Relaxed structures from a DFT study of an O vacancy near the interface of La-doped HfO2/SiO2 on Si(001)

They can include metastable forms and reference structures, such as a clean host or a free molecule. Learned potentials proposed many of the starting structures, and made any amorphous part.

A reaction's end (H5Hf29La4O127Si122, charge +1), relaxed in r2SCAN:
287
Lattice="10.8885 0 0 0 10.8885 0 -0.2157 0.2866 38.3443" pbc="T T T"
Si 7.362 1.463 0.129
Si 6.404 6.554 0.317
Si 3.57 9.45 0.283
Si 9.272 3.925 0.458
Si 1.664 6.984 0.482
Si 9.957 10.005 0.484
Si 0.691 0.935 0.594
Si 4.288 4.299 0.553
Si 5.548 2.592 1.512
Si 5.323 8.293 1.521
Si 8.021 5.478 1.679
Si -0.007 8.182 1.652
Si 2.511 0.02 1.759
Si 8.256 0.056 1.784
Si 10.763 2.746 1.827
Si 2.782 5.499 1.888
Si 4.037 1.395 2.943
Si 6.74 4.038 3.039
Si 9.437 6.855 2.984
Si 6.729 9.574 2.958
Si 1.309 4.122 3.095
Si 4.089 6.966 3.123
Si 9.438 1.455 3.247
Si 1.261 9.518 3.161
Si 5.362 0.036 4.354
Si 2.698 2.747 4.394
Si 5.409 5.483 4.397
Si 10.796 5.505 4.394
Si 8.083 8.214 4.362
Si 10.816 0.034 4.502
Si 8.054 2.797 4.531
Si 2.664 8.219 4.503
Si 1.329 1.404 5.805
Si 6.677 1.392 5.801
Si 4.012 4.146 5.761
Si 9.46 4.169 5.813
Si 1.268 6.841 5.798
Si 6.768 6.84 5.773
Si 4.031 9.603 5.802
Si 9.418 9.559 5.788
Si 10.824 2.784 7.14
Si 2.639 5.48 7.14
Si 5.386 8.209 7.131
Si 8.069 10.925 7.142
Si 2.674 0.054 7.184
Si 5.34 2.784 7.154
Si 8.111 5.517 7.184
Si 10.799 8.222 7.151
Si 3.995 1.439 8.546
Si 9.434 1.416 8.489
Si 1.284 4.137 8.517
Si 6.721 4.138 8.514
Si 4.004 6.855 8.493
Si 9.46 6.885 8.542
Si 1.282 9.578 8.524
Si 6.724 9.578 8.516
Si 5.385 0.08 9.873
Si 10.818 0.092 9.863
Si 8.053 2.748 9.875
Si 2.61 2.778 9.898
Si 5.358 5.505 9.874
Si 10.83 5.517 9.874
Si 2.646 8.2 9.881
Si 8.082 8.239 9.888
Si 3.986 4.133 11.226
Si 9.448 4.126 11.165
Si 6.72 6.87 11.242
Si 4.018 9.606 11.194
Si 9.435 9.647 11.207
Si 1.255 1.441 11.293
Si 6.686 1.428 11.317
Si 1.302 6.838 11.283
Si 8.083 5.432 12.525
Si 10.802 8.29 12.526
Si 10.744 2.838 12.627
Si 5.367 8.278 12.577
Si 2.687 10.954 12.583
Si 8.111 10.978 12.647
Si 5.247 2.784 12.673
Si 2.661 5.424 12.657
Si 9.457 6.847 13.785
Si 6.678 4.155 13.945
Si 4.03 6.882 13.912
Si 1.283 9.64 13.901
Si 6.732 9.618 13.99
Si 3.876 1.425 14.134
Si 9.399 1.514 14.051
Si 1.272 4.065 14.086
Si 0.291 0.471 15.139
Si 0.197 5.854 15.143
Si 7.906 7.93 15.136
Si 5.619 5.793 15.247
Si 2.451 8.048 15.171
Si 5.578 0.303 15.332
Si 7.73 2.623 15.379
Si 1.953 2.192 15.461
O 1.315 6.957 15.627
O 6.787 6.877 15.728
O 6.663 1.443 15.818
O 8.82 8.429 16.417
H 5.022 5.221 16.482
H 10.78 10.855 16.471
O 10.4 5.426 16.565
O 3.139 8.577 16.567
O 4.993 10.492 16.703
O 8.133 3.421 16.763
O 1.987 2.399 17.144
Si 3.721 9.811 17.414
O 2.548 10.858 17.695
Si 8.885 8.337 18.003
Si 10.48 5.622 18.139
Si 1.849 1.278 18.337
Si 8.086 3.973 18.273
O 7.198 5.325 18.479
O 9.859 7.106 18.579
O 7.43 7.997 18.618
O 9.435 9.726 18.578
O 0.297 0.878 18.659
O 9.585 4.418 18.746
O 1.089 5.607 18.753
O 4.18 9.264 18.881
O 5.144 6.771 19.111
O 7.452 2.83 19.209
Si 6.757 6.663 19.266
Si 10.286 10.736 19.523
O 2.516 1.646 19.776
Si 4.221 7.915 19.787
O 5.688 0.981 20.044
O 3.18 4.713 20.138
Si 2.009 5.821 20.061
O 2.748 7.27 20.05
Si 6.501 2.315 20.401
O 0.35 9.675 20.361
O 9.35 0.646 20.537
O 5.508 3.598 20.774
O 7.194 6.702 20.844
O 5.084 8.512 21.042
Hf 4.693 10.622 21.239
O 0.494 3.127 21.307
La 9.847 7.475 21.316
O 2.824 9.815 21.286
Si 4.182 4.349 21.36
O 0.993 5.72 21.354
O 9.411 5.068 21.57
O 8.4 9.259 21.64
Hf 2.062 2.005 21.695
Si 1.292 9.827 21.713
O 7.402 2.167 21.752
Si -0.021 4.488 21.944
Hf 8.322 0.347 22.199
O 4.811 5.622 22.15
Hf 6.772 8.34 22.327
O 1.013 0.402 22.398
O 3.906 1.107 22.388
O 3.282 3.532 22.415
La 7.235 4.714 22.5
O 6.257 10.488 22.568
O 0.671 8.691 22.663
O -0.02 4.383 23.561
O 9.567 0.57 23.652
H 10.368 5.954 23.705
O 10.117 6.913 23.663
O 5.173 8.256 23.737
O 2.479 7.042 23.821
O 5.606 3.162 23.934
Hf 4.3 6.544 23.892
O 1.924 2.111 24.013
Hf 3.953 2.02 24.233
O 7.509 8.993 24.292
Hf 0.465 0.838 24.567
O 6.566 5.675 24.568
Hf 0.843 7.955 24.681
Hf 8.353 7.224 24.826
O 1.331 9.964 25.027
O 4.214 11.027 24.987
Hf 5.843 9.823 25.13
Hf -0.134 4.265 25.585
O 9.009 5.399 25.626
O 0.735 6.07 25.569
O 10.373 2.219 25.706
Hf 6.047 3.937 25.766
O 4.229 5.77 25.755
O 9.849 8.397 25.835
O 4.347 2.787 26.209
O 7.616 2.916 26.307
O 2.176 7.956 26.384
O 4.772 8.69 26.402
Hf 2.819 9.915 26.536
O 6.739 10.797 26.622
O 1.974 0.94 26.708
O 1.569 4.003 26.793
Hf 2.359 5.934 26.776
O 7.485 7.509 26.81
Hf 5.454 6.932 27.276
Hf 9.127 2.025 27.398
O 6.451 5.161 27.37
O 9.754 10.956 27.528
O 9.9 4.115 27.576
Hf 8.456 5.605 27.623
Hf 9.034 8.93 27.709
Hf 3.307 1.993 27.81
O 4.137 10.877 27.913
O 3.89 5.95 28.194
O 1.743 9.633 28.343
O 9.547 7.053 28.394
Hf 6.202 0.331 28.506
O 1.205 6.07 28.46
O -0.142 2.153 28.767
O 7.667 1.823 28.91
Hf 0.75 4.041 28.855
O 7.521 9.62 28.984
Hf 0.401 0.231 29.094
O 5.105 2.102 29.06
O 2.589 3.354 29.115
O 5.776 7.315 29.191
O 10.317 9.281 29.353
O 8.105 4.799 29.488
Hf 1.015 7.831 29.513
O 2.328 0.913 29.566
O 3.103 7.958 29.735
Hf 3.268 10 29.938
Hf 6.769 3.344 30.148
O 5.301 10.168 30.087
Hf 4.117 6.179 30.164
O 5.169 4.457 30.481
Hf 6.552 8.607 30.561
O -0.014 4.628 30.673
O 8.183 7.542 30.777
O 2.351 5.499 30.891
Hf 9.169 5.847 30.997
O -0.108 7.172 30.972
O -0.107 0.525 31.104
O 1.483 9.293 31.087
La 3.645 2.341 31.15
O 6.185 2.018 31.623
O 5.146 7.418 31.646
O 1.207 2.835 31.67
O 3.4 10.849 31.817
O 7.896 4.238 31.892
Si 1.406 4.568 31.874
La 9.808 9.043 31.876
Si 0.082 1.745 32.153
O 9.497 2.342 32.306
O 7.314 9.533 32.406
O 2.883 4.105 32.759
O 9.294 6.529 32.977
Hf 2.311 9.672 33.008
Si 8.526 3.345 33.108
O 0.651 5.187 33.152
Si 4.655 7.397 33.217
O 3.125 7.904 33.239
Si 6.093 1.917 33.252
O 0.576 1.266 33.638
O 4.913 2.998 33.607
O 4.792 5.822 33.643
O 5.806 0.397 33.716
Si 4.037 4.385 33.848
O 0.314 9.681 33.804
Si 6.523 9.804 33.818
O 7.447 2.465 33.92
Si 10.174 5.583 33.931
O 5.538 8.51 34.011
O 9.332 4.213 34.182
O 3.075 10.604 34.581
Si 0.071 11.029 34.735
O 9.448 0.484 35.203
O 7.419 9.851 35.176
O 3.494 4.408 35.343
O 10.555 6.178 35.364
Si 2.647 0.356 35.984
O 2.79 1.974 35.986
O 1.023 10.953 36.036
O 1.05 4.063 36.238
Si 8.27 10.784 36.206
Si 2.581 3.531 36.346
Si 0.167 5.363 36.674
O 7.281 0.948 36.992
O 3.488 10.586 37.213
O 9.075 9.934 37.334
H 6.806 7.357 37.412
O 9.77 4.889 37.507
O 1.022 6.423 37.51
H 0.817 1.777 37.617
O 3.117 3.828 37.82
O 8.042 3.081 38.187
O 5.066 5.703 38.203
O 2.422 8.448 38.238

A reaction's end (H5Hf29La4O127Si122, charge +1), relaxed in r2SCAN:
287
Lattice="10.8885 0 0 0 10.8885 0 -0.2157 0.2866 38.3443" pbc="T T T"
Si 7.338 1.507 0.144
Si 6.426 6.605 0.319
Si 3.552 9.484 0.273
Si 1.637 7.02 0.442
Si 9.248 3.971 0.458
Si 4.292 4.354 0.498
Si 9.941 10.042 0.485
Si 0.685 0.964 0.599
Si 5.521 2.631 1.49
Si 5.317 8.33 1.509
Si 10.872 8.212 1.641
Si 8.012 5.511 1.698
Si 2.501 0.041 1.764
Si 8.245 0.093 1.786
Si 10.755 2.784 1.812
Si 2.769 5.527 1.839
Si 4.035 1.417 2.934
Si 6.725 4.058 3.033
Si 9.443 6.878 2.985
Si 6.729 9.597 2.953
Si 1.317 4.146 3.073
Si 4.082 6.983 3.094
Si 9.442 1.484 3.239
Si 1.256 9.533 3.157
Si 5.366 0.059 4.346
Si 2.7 2.769 4.381
Si 5.4 5.504 4.383
Si 10.807 5.522 4.385
Si 8.086 8.234 4.356
Si 10.818 0.055 4.493
Si 8.051 2.817 4.521
Si 2.667 8.231 4.488
Si 1.339 1.418 5.794
Si 6.687 1.405 5.795
Si 4.018 4.159 5.753
Si 9.469 4.18 5.8
Si 1.281 6.852 5.791
Si 6.772 6.852 5.759
Si 4.039 9.613 5.787
Si 9.427 9.574 5.781
Si 5.351 2.796 7.143
Si 10.834 2.793 7.13
Si 2.65 5.489 7.134
Si 5.395 8.22 7.119
Si 10.813 8.232 7.139
Si 8.08 10.936 7.135
Si 2.686 0.063 7.17
Si 8.121 5.526 7.169
Si 4.014 1.442 8.532
Si 9.453 1.418 8.482
Si 1.3 4.14 8.508
Si 6.741 4.142 8.504
Si 4.024 6.857 8.485
Si 9.478 6.886 8.527
Si 1.302 9.581 8.513
Si 6.74 9.581 8.505
Si -0.05 0.089 9.855
Si 5.407 0.083 9.86
Si 8.075 2.75 9.867
Si 2.634 2.78 9.885
Si -0.042 5.516 9.863
Si 5.382 5.506 9.867
Si 2.667 8.199 9.871
Si 8.102 8.235 9.871
Si 4.017 4.125 11.22
Si 9.473 4.121 11.16
Si 6.755 6.862 11.235
Si 4.049 9.6 11.179
Si 9.458 9.63 11.192
Si 1.284 1.439 11.277
Si 6.713 1.423 11.307
Si 1.327 6.828 11.271
Si 8.113 5.422 12.528
Si -0.068 8.268 12.515
Si 10.779 2.832 12.616
Si 2.689 5.413 12.647
Si 5.406 8.274 12.562
Si 2.719 10.948 12.558
Si 8.139 10.962 12.628
Si 5.284 2.779 12.672
Si 9.499 6.816 13.798
Si 4.074 6.872 13.886
Si 1.312 9.628 13.861
Si 9.44 1.487 14.023
Si 6.723 4.139 13.96
Si 6.775 9.602 13.987
Si 3.918 1.402 14.115
Si 1.31 4.045 14.085
Si 0.33 0.445 15.118
Si 7.956 7.916 15.139
Si 2.493 8.051 15.123
Si 0.255 5.835 15.163
Si 5.655 5.791 15.239
Si 5.617 0.284 15.325
Si 2 2.154 15.438
Si 7.794 2.583 15.368
O 1.37 6.955 15.591
O 6.821 6.876 15.728
O 6.704 1.425 15.805
O 8.892 8.399 16.414
H 5.041 5.236 16.474
O 3.16 8.601 16.511
H -0.064 10.826 16.451
O 10.538 5.425 16.627
O 5.034 10.49 16.701
O 8.271 3.312 16.767
O 2.057 2.33 17.118
Si 3.792 9.759 17.422
O 2.646 10.801 17.824
Si 8.934 8.31 18.004
Si 10.574 5.625 18.203
Si 1.909 1.253 18.347
Si 8.21 3.897 18.262
O 7.277 5.239 18.363
O 7.443 7.94 18.536
O 0.343 0.856 18.64
O 9.907 7.097 18.614
O 9.441 9.711 18.589
O 9.677 4.399 18.763
O 4.338 9.077 18.788
O 1.149 5.612 18.902
Si 6.826 6.569 19.129
O 5.223 6.638 19.194
O 7.619 2.792 19.262
Si 10.334 10.715 19.506
O 2.536 1.718 19.768
Si 4.322 7.841 19.829
O 6 0.864 20.148
Si 2.076 5.773 20.224
O 2.86 7.201 20.17
O 3.221 4.645 20.332
O 0.43 9.647 20.298
Si 6.677 2.297 20.471
O 9.418 0.589 20.567
O 5.542 3.436 20.713
O 7.41 6.587 20.71
H 8.072 5.872 20.924
O 3.011 9.863 20.966
O 5.241 8.452 21.052
O 0.542 3.147 21.29
Hf 4.871 10.585 21.27
Si 4.373 4.276 21.438
O 9.368 5.104 21.49
O 1.001 5.681 21.493
La 10.067 7.569 21.46
Si 1.525 9.837 21.528
Hf 2.136 2.057 21.69
O 8.415 9.203 21.663
O 7.552 2.169 21.854
Si -0.098 4.456 21.933
Hf 8.395 0.28 22.231
O 5.091 5.524 22.162
O 1.194 0.355 22.285
O 3.957 1.03 22.352
Hf 6.854 8.237 22.437
O 1.144 8.588 22.449
O 3.496 3.464 22.547
O 6.307 10.414 22.737
La 7.824 4.277 23.314
O 10.485 4.102 23.498
O 9.695 0.467 23.625
O 2.744 6.788 23.637
O 10.267 7.342 23.736
O 5.304 8.095 23.831
Hf 4.575 6.305 23.942
O 1.933 2.079 23.995
Hf 4.003 1.884 24.218
O 5.778 2.805 24.175
Hf 1.235 7.784 24.405
O 7.602 8.98 24.361
Hf 0.563 0.766 24.621
O 6.363 5.325 24.71
O 1.399 9.827 24.923
Hf 8.706 7.419 24.969
O 4.143 10.88 24.963
Hf 5.859 9.794 25.124
O 0.907 5.898 25.334
Hf -0.11 4.198 25.519
O 9.021 5.395 25.471
O 10.326 2.128 25.706
O 4.208 5.634 25.86
Hf 5.821 3.82 25.975
O 4.127 2.675 26.198
O 9.854 8.428 26.248
O 2.296 7.842 26.271
O 7.645 3.15 26.434
O 4.829 8.691 26.478
Hf 2.776 9.827 26.533
O 6.63 10.945 26.547
O 1.813 0.833 26.626
O 1.563 3.891 26.818
Hf 2.342 5.854 26.793
O 7.459 7.317 26.82
Hf 9.106 1.977 27.426
Hf 5.415 6.92 27.358
O 9.918 4.093 27.452
Hf 8.287 5.389 27.507
O 6.274 5.062 27.563
O 9.626 10.907 27.705
Hf 3.068 1.981 27.799
O 4.006 10.893 27.896
Hf 8.969 8.742 27.993
O 3.796 6.002 28.27
Hf 6.084 0.354 28.446
O 1.061 6.096 28.363
O 1.684 9.542 28.36
O 9.235 6.751 28.666
O 10.674 2.133 28.775
Hf 0.627 4.048 28.826
O 7.549 1.777 28.871
O 7.362 9.613 28.948
O 4.975 2.139 28.982
Hf 0.291 11.032 29.129
O 2.471 3.397 29.164
O 5.745 7.302 29.268
O 8.119 4.564 29.391
O 2.201 0.919 29.518
O 10.31 9.141 29.458
Hf 1.13 7.719 29.675
O 3.187 8.031 29.782
Hf 3.205 10.045 29.936
Hf 6.673 3.313 30.083
O 5.217 10.247 30.095
Hf 4.114 6.204 30.232
O 5.096 4.464 30.476
O -0.071 4.652 30.65
Hf 6.454 8.689 30.621
O 2.151 5.823 30.809
Hf 9.063 5.904 30.782
O 8.085 7.64 30.832
O 10.699 7.147 30.998
O -0.126 0.537 31.128
La 3.565 2.354 31.123
O 1.467 9.26 31.144
O 6.096 2.024 31.591
O 1.167 2.914 31.714
O 5.105 7.471 31.71
O 7.814 4.309 31.804
Si 1.334 4.702 31.788
O 3.312 10.913 31.816
La 9.754 8.956 31.999
Si 0.024 1.804 32.14
O 9.42 2.381 32.219
O 7.234 9.612 32.431
O 2.935 4.33 32.496
O 9.247 6.567 32.905
Si 8.461 3.417 33.007
Hf 2.269 9.716 33.039
O 0.656 5.263 33.132
Si 6.018 1.982 33.223
Si 4.616 7.46 33.28
O 3.083 7.947 33.303
O 4.806 3.053 33.547
O 0.491 1.343 33.643
Si 3.966 4.469 33.744
O 4.782 5.883 33.692
O 5.748 0.478 33.751
O 7.371 2.57 33.849
O 0.289 9.741 33.842
Si 10.132 5.627 33.854
Si 6.462 9.885 33.851
O 9.312 4.242 34.08
O 5.484 8.589 34.063
O 3.044 10.668 34.589
Si 0.026 11.104 34.747
O 9.403 0.546 35.221
O 3.252 4.457 35.158
O 7.38 9.911 35.192
O 10.485 6.195 35.314
Si 2.611 0.416 35.991
O 2.751 2.032 35.981
O 0.986 11.024 36.042
Si 8.236 10.836 36.223
Si 2.5 3.592 36.29
O 0.953 4.081 36.291
Si 0.09 5.419 36.648
O 7.243 0.991 37.01
O 3.455 10.643 37.215
O 9.049 9.977 37.338
H 6.852 7.409 37.427
O 9.694 4.983 37.504
O 0.962 6.492 37.458
H 0.838 1.808 37.632
O 3.167 3.947 37.693
O 8.026 3.118 38.193
O 5.096 5.755 38.188
O 2.412 8.48 38.214

A reaction's end (H5Hf29La4O127Si122, charge +1), relaxed in r2SCAN:
287
Lattice="10.8885 0 0 0 10.8885 0 -0.2157 0.2866 38.3443" pbc="T T T"
Si 7.357 1.46 0.139
Si 6.407 6.548 0.318
Si 3.568 9.443 0.283
Si 9.269 3.921 0.46
Si 4.289 4.294 0.55
Si 1.663 6.977 0.484
Si 9.952 9.999 0.486
Si 0.691 0.927 0.596
Si 5.547 2.588 1.516
Si 5.325 8.288 1.52
Si 8.022 5.473 1.684
Si -0.007 8.177 1.654
Si 2.512 0.013 1.761
Si 8.257 0.053 1.79
Si 10.765 2.742 1.826
Si 2.784 5.492 1.887
Si 4.04 1.387 2.946
Si 6.742 4.031 3.043
Si 9.441 6.848 2.987
Si 6.733 9.566 2.96
Si 1.314 4.114 3.095
Si 4.094 6.959 3.122
Si 9.444 1.45 3.249
Si 1.264 9.511 3.163
Si 2.703 2.741 4.396
Si 5.414 5.478 4.398
Si 10.802 5.498 4.396
Si 8.088 8.207 4.364
Si 5.368 10.918 4.356
Si 8.059 2.791 4.533
Si 2.67 8.212 4.503
Si 10.823 10.917 4.503
Si 1.337 1.397 5.807
Si 6.685 1.385 5.803
Si 4.019 4.139 5.762
Si 9.467 4.162 5.815
Si 1.276 6.834 5.8
Si 6.775 6.833 5.774
Si 4.039 9.595 5.804
Si 9.426 9.553 5.789
Si 10.833 2.777 7.142
Si 2.649 5.473 7.142
Si 5.395 8.202 7.133
Si 8.079 10.919 7.143
Si 5.349 2.779 7.154
Si 8.12 5.511 7.185
Si 10.809 8.216 7.151
Si 2.683 10.936 7.185
Si 4.006 1.432 8.546
Si 9.446 1.407 8.492
Si 1.293 4.13 8.518
Si 6.732 4.131 8.515
Si 4.016 6.847 8.496
Si 9.471 6.878 8.542
Si 1.293 9.571 8.525
Si 6.736 9.57 8.517
Si 10.832 0.085 9.868
Si 8.067 2.742 9.875
Si 2.62 2.771 9.898
Si -0.046 5.511 9.874
Si 5.372 5.498 9.878
Si 2.657 8.192 9.881
Si 8.098 8.234 9.89
Si 5.398 10.961 9.871
Si 3.996 4.125 11.228
Si 9.463 4.119 11.164
Si 6.738 6.864 11.243
Si 4.031 9.598 11.192
Si 9.454 9.636 11.214
Si 1.271 1.434 11.297
Si 6.7 1.418 11.314
Si 1.315 6.832 11.285
Si 8.104 5.427 12.526
Si -0.067 8.279 12.539
Si 10.762 2.836 12.629
Si 5.383 8.273 12.574
Si 2.706 10.943 12.584
Si 8.128 10.972 12.646
Si 5.258 2.77 12.667
Si 2.673 5.42 12.658
Si 9.48 6.83 13.8
Si 6.688 4.146 13.928
Si 4.047 6.878 13.908
Si 1.308 9.633 13.911
Si 9.418 1.51 14.048
Si 6.75 9.61 13.987
Si 3.9 1.409 14.136
Si 1.288 4.063 14.093
Si 0.312 0.469 15.136
Si 7.917 7.917 15.131
Si 5.631 5.78 15.236
Si 0.227 5.852 15.171
Si 2.486 8.046 15.187
Si 5.607 0.291 15.341
Si 7.743 2.623 15.362
Si 1.982 2.186 15.45
O 1.349 6.957 15.637
O 6.795 6.865 15.719
O 6.686 1.44 15.819
O 8.822 8.419 16.412
H 5.031 5.205 16.469
H -0.089 10.851 16.466
O 10.458 5.435 16.607
O 3.185 8.557 16.59
O 8.141 3.455 16.728
O 5.045 10.468 16.719
O 2.038 2.392 17.13
Si 3.77 9.795 17.431
O 2.601 10.849 17.694
Si 8.871 8.358 18.002
Si 8.069 4.006 18.237
Si 10.464 5.646 18.181
Si 1.899 1.275 18.323
O 7.18 5.36 18.437
O 9.42 9.767 18.527
O 0.345 0.873 18.628
O 9.83 7.128 18.59
O 7.397 8.036 18.596
O 9.552 4.438 18.746
O 1.032 5.621 18.882
O 4.22 9.26 18.918
O 5.126 6.777 19.14
O 7.424 2.864 19.159
Si 6.746 6.688 19.238
Si 10.303 10.744 19.472
O 2.567 1.648 19.758
Si 4.19 7.9 19.83
O 5.653 1.043 19.949
O 2.717 7.27 20.098
O 3.181 4.725 20.189
Si 1.989 5.811 20.163
O 0.333 9.672 20.321
Si 6.483 2.347 20.352
O 9.382 0.694 20.473
O 5.523 3.639 20.777
O 7.198 6.735 20.816
O 5.007 8.474 21.128
Hf 4.691 10.642 21.122
O 0.569 3.153 21.222
O 2.81 9.896 21.168
Si 4.195 4.357 21.397
La 9.924 7.434 21.42
O 1.038 5.692 21.507
O 9.436 5.037 21.55
O 8.494 9.277 21.586
Si 1.299 9.849 21.649
Hf 2.082 1.992 21.674
O 7.403 2.17 21.689
Si -0.023 4.43 21.984
Hf 8.352 0.367 22.11
O 4.811 5.626 22.202
Hf 6.84 8.383 22.193
O 3.957 1.081 22.349
O 0.982 0.408 22.358
O 3.321 3.496 22.438
O 6.322 10.472 22.353
La 7.281 4.689 22.482
O 0.782 8.675 22.598
O 10.754 4.062 23.543
O 9.532 0.474 23.67
O 10.053 7.107 23.689
O 5.658 3.129 23.915
Hf 4.427 6.631 23.921
O 2.712 7.384 23.858
O 5.612 8.206 23.885
O 1.97 2.053 23.986
Hf 3.998 2.007 24.188
O 7.74 9.327 24.343
H 8.512 9.926 24.443
O 6.646 5.609 24.541
Hf 0.476 0.846 24.562
Hf 0.83 7.927 24.591
Hf 8.399 7.235 24.775
O 1.307 9.958 25.01
O 4.303 11.018 24.959
O 0.943 5.956 25.273
Hf 5.832 9.821 25.259
Hf 10.741 4.287 25.515
O 10.382 2.207 25.719
Hf 6.054 3.936 25.741
O 9.076 5.495 25.651
O 4.248 5.773 25.723
O 9.834 8.45 25.894
O 4.344 2.777 26.178
O 7.625 2.927 26.284
O 2.041 7.926 26.446
O 4.674 8.661 26.401
Hf 2.737 9.868 26.554
O 1.972 0.926 26.667
Hf 2.348 5.925 26.75
O 6.791 10.754 26.707
O 1.526 4.011 26.79
O 7.431 7.578 26.768
O 6.456 5.174 27.348
Hf 5.447 6.929 27.292
Hf 9.124 2.047 27.395
O 9.871 4.116 27.561
Hf 8.453 5.619 27.621
O 9.729 10.974 27.556
Hf 8.994 8.96 27.713
Hf 3.3 1.973 27.78
O 4.127 10.86 27.892
O 3.879 5.925 28.174
O 1.699 9.65 28.348
O 1.15 6.065 28.409
O 9.5 7.078 28.404
Hf 6.181 0.338 28.568
O -0.163 2.161 28.781
Hf 0.737 4.037 28.828
O 7.643 1.847 28.914
Hf 0.363 0.24 29.12
O 5.076 2.095 29.063
O 2.574 3.337 29.083
O 7.504 9.646 29.064
O 5.755 7.322 29.196
O 10.287 9.287 29.364
O 8.091 4.808 29.487
Hf 0.973 7.825 29.47
O 2.308 0.906 29.552
O 3.063 7.947 29.692
Hf 3.226 9.992 29.948
Hf 4.085 6.178 30.15
O 5.257 10.166 30.114
Hf 6.76 3.357 30.156
O 5.152 4.464 30.469
Hf 6.529 8.609 30.589
O -0.035 4.617 30.664
O 2.318 5.48 30.849
O 8.149 7.527 30.799
O -0.125 7.165 30.949
Hf 9.156 5.842 30.997
O -0.129 0.521 31.126
La 3.622 2.344 31.131
O 1.467 9.282 31.079
O 6.167 2.018 31.62
O 5.095 7.418 31.644
O 1.188 2.828 31.673
O 3.359 10.857 31.821
O 7.878 4.239 31.894
Si 1.376 4.563 31.853
La 9.788 9.03 31.872
Si 0.062 1.746 32.169
O 9.479 2.345 32.32
O 7.294 9.531 32.42
O 2.868 4.12 32.733
O 9.291 6.536 32.977
Hf 2.281 9.671 33.012
Si 8.504 3.348 33.116
O 0.632 5.178 33.14
Si 6.069 1.918 33.249
Si 4.62 7.396 33.219
O 3.089 7.899 33.248
O 4.886 2.998 33.598
O 4.771 5.823 33.647
O 5.785 0.398 33.718
O 0.556 1.27 33.654
Si 4.011 4.386 33.836
O 0.289 9.683 33.804
Si 6.497 9.804 33.828
O 7.419 2.471 33.922
Si 10.164 5.583 33.93
O 5.506 8.511 34.008
O 9.308 4.221 34.187
O 3.054 10.594 34.583
Si 0.049 11.026 34.743
O 9.425 0.477 35.21
O 7.389 9.848 35.189
O 3.46 4.403 35.327
O 10.557 6.172 35.362
Si 2.63 0.347 35.987
O 2.775 1.965 35.986
O 1.005 10.944 36.041
Si 8.25 10.777 36.215
Si 2.568 3.523 36.345
O 1.034 4.049 36.253
Si 0.159 5.358 36.677
O 7.265 0.943 37.002
O 3.476 10.58 37.212
O 9.061 9.928 37.339
H 6.813 7.349 37.413
O 9.757 4.894 37.507
O 1.018 6.416 37.511
H 0.821 1.769 37.62
O 3.125 3.823 37.811
O 8.042 3.074 38.191
O 5.07 5.697 38.203
O 2.422 8.439 38.24
